Relaxed point defects in Mg3CdSe4 (P-43m)

Each is one defect in a periodic cell, named by the atoms that it adds and removes. Nearby atoms may have rearranged, and its site needn't be the most stable one. Unless it was free, the lattice is the bulk crystal's, which may come from another functional.

One interstitial Cd atom (Cd9Mg24Se32), relaxed in r2SCAN+rVV10 with the lattice free:
65
Lattice="12.0042 0.0106 -0.0106 0.0106 12.0042 -0.0106 12.0042 12.0042 11.9829" pbc="T T T"
Se 1.548 1.546 1.362
Se 7.558 1.545 1.475
Se 4.481 4.478 1.502
Se 10.452 4.509 1.472
Se 7.549 7.546 1.489
Se 1.547 7.556 1.475
Se 4.511 10.45 1.472
Se 10.496 10.494 1.478
Mg 6.069 3.034 2.946
Mg 12.004 3.086 2.895
Mg 3.037 6.066 2.946
Mg 12 8.989 2.941
Mg 3.088 12.002 2.895
Mg 8.991 11.997 2.941
Mg 9.004 6.03 2.965
Mg 6.032 9.002 2.965
Se 7.558 4.506 4.436
Se 13.552 4.629 4.424
Se 4.508 7.556 4.436
Se 10.456 7.561 4.423
Se 13.529 10.384 4.447
Se 7.563 10.453 4.423
Se 4.632 13.55 4.424
Se 10.386 13.527 4.447
Cd 13.426 13.424 4.55
Cd 6.013 6.011 5.962
Cd 11.999 6.076 5.978
Mg 8.959 8.957 5.957
Mg 15.036 8.989 5.977
Cd 6.079 11.996 5.978
Mg 8.991 15.033 5.977
Mg 15.092 15.09 5.962
Cd 11.835 11.833 6.141
Se 13.554 7.561 7.521
Se 16.499 10.494 7.48
Se 7.563 13.552 7.521
Se 10.496 16.496 7.48
Se 16.515 16.513 7.514
Se 19.539 19.537 7.5
Se 10.359 10.357 7.617
Se 13.529 13.527 7.59
Mg 18.003 9.016 8.958
Mg 15.036 11.997 8.986
Mg 20.963 12.028 9.007
Mg 12 15.033 8.986
Mg 18.036 15.02 8.962
Mg 9.018 18.001 8.958
Mg 15.022 18.034 8.962
Mg 12.031 20.961 9.007
Se 13.554 10.453 10.414
Se 16.512 13.549 10.408
Se 10.456 13.552 10.414
Se 13.551 16.51 10.408
Se 19.553 16.495 10.418
Se 22.47 19.537 10.431
Se 16.498 19.55 10.418
Se 19.539 22.468 10.431
Cd 11.999 11.996 11.898
Mg 15.041 15.038 11.897
Mg 21.008 15.02 11.934
Mg 15.022 21.006 11.934
Cd 18.018 12.023 11.953
Cd 12.026 18.015 11.953
Cd 18.016 18.014 11.954
Mg 21.023 21.02 11.957
